Relaxed structures: F-43m BeTe(110) on P-43m Cu3TaS4(110)

2 cells of BeTe(110) on 1 of Cu3TaS4(110), with [001] along [001]; the film is strained by −3.5% and −3.5% in the plane and +2.1% along its normal. The learned potential PET-MAD placed the film on the substrate, for up to three pairs of terminations. DFT then relaxed up to 6 Å on each side of the interface, with the rest of the substrate held and the rest of the film rigid, and the same atoms of each slab alone.

The interface (20 Be, 15 Cu, 20 S, 5 Ta and 20 Te atoms), relaxed in r2SCAN+rVV10:
80
Lattice="5.4481 0 0 0 7.7047 0 0 0 53.76" pbc="T T F"
S 4.171 4.212 7.053
Cu 2.97 6 7.504
S 1.366 2.035 8.912
Ta 2.741 3.852 8.868
Cu 0.016 3.923 8.966
S 1.402 5.798 9.054
Cu 2.653 1.918 10.829
S 4.036 3.804 10.784
Cu 2.778 5.724 10.905
S 4.054 7.703 10.903
Cu 0 0 12.783
Ta 2.724 0 12.783
S 1.391 1.885 12.783
S 1.391 5.819 12.783
S 4.057 0 14.668
Cu 2.724 1.926 14.709
S 4.057 3.852 14.75
Cu 2.724 5.779 14.709
S 1.391 1.967 16.635
Cu 0 3.852 16.635
Ta 2.724 3.852 16.635
S 1.391 5.738 16.635
S 4.057 3.852 18.521
S 4.057 0 18.602
Cu 2.724 1.926 18.561
Cu 2.724 5.779 18.561
Cu 0 0 20.488
Ta 2.724 0 20.488
S 1.391 1.885 20.488
S 1.391 5.819 20.488
Cu 2.694 1.94 22.42
Cu 2.762 5.736 22.389
S 4.054 7.704 22.371
S 4.062 3.829 22.485
S 1.394 2.023 24.316
Cu 0.024 3.898 24.317
S 1.4 5.74 24.254
Ta 2.752 3.845 24.394
S 4.098 4.194 26.271
Cu 2.439 5.722 26.254
Te 1.15 2.247 28.055
Be 5.091 4.088 28.184
Te 1.008 6.108 28.228
Be 5.356 0.415 28.665
Be 2.256 2.27 30.211
Te 3.727 4.152 30.209
Te 3.681 0.332 30.302
Be 2.321 6.066 30.269
Be 5.038 0.322 32.315
Te 0.988 2.25 32.285
Be 5.018 4.164 32.275
Te 0.986 6.088 32.291
Te 3.707 0.317 34.322
Be 2.303 2.241 34.323
Te 3.707 4.17 34.322
Be 2.303 6.094 34.323
Be 5.027 0.315 36.361
Te 0.983 2.244 36.36
Be 5.027 4.168 36.361
Te 0.983 6.096 36.36
Te 3.707 0.317 38.398
Be 2.303 2.241 38.399
Te 3.707 4.17 38.398
Be 2.303 6.094 38.399
Be 5.027 0.315 40.437
Te 0.983 2.244 40.436
Be 5.027 4.168 40.437
Te 0.983 6.096 40.436
Be 2.318 2.244 42.437
Be 2.318 6.096 42.437
Te 3.722 0.318 42.479
Te 3.722 4.171 42.479
Te 0.992 2.246 44.46
Te 0.992 6.098 44.46
Be 5.016 0.32 44.575
Be 5.016 4.172 44.575
Be 2.738 2.243 46.048
Be 2.738 6.095 46.048
Te 3.858 0.317 46.728
Te 3.858 4.169 46.728

The strained slab of F-43m BeTe(110) alone (20 Be and 20 Te atoms), relaxed in r2SCAN+rVV10:
40
Lattice="5.4481 0 0 0 7.7047 0 0 0 32" pbc="T T F"
Te 1.129 2.237 6.636
Te 1.129 6.089 6.636
Be 5.442 0.311 7.308
Be 5.441 4.163 7.309
Be 2.289 2.237 8.8
Be 2.289 6.09 8.8
Te 3.711 0.311 8.905
Te 3.711 4.163 8.906
Be 5.035 0.312 10.936
Te 0.998 2.238 10.893
Be 5.035 4.164 10.936
Te 0.998 6.09 10.893
Te 3.708 0.312 12.945
Be 2.304 2.236 12.946
Te 3.708 4.164 12.945
Be 2.304 6.088 12.946
Be 5.028 0.31 14.984
Te 0.984 2.238 14.983
Be 5.028 4.162 14.984
Te 0.984 6.09 14.983
Te 3.708 0.312 17.021
Be 2.304 2.236 17.022
Te 3.708 4.164 17.021
Be 2.304 6.088 17.022
Be 5.028 0.31 19.06
Te 0.984 2.238 19.059
Be 5.028 4.162 19.06
Te 0.984 6.09 19.059
Te 3.723 0.313 21.102
Be 2.319 2.239 21.06
Te 3.723 4.165 21.102
Be 2.319 6.091 21.06
Te 0.993 2.241 23.083
Te 0.993 6.093 23.083
Be 5.017 0.314 23.198
Be 5.017 4.167 23.198
Be 2.739 2.237 24.671
Be 2.739 6.09 24.671
Te 3.859 0.311 25.351
Te 3.859 4.164 25.351
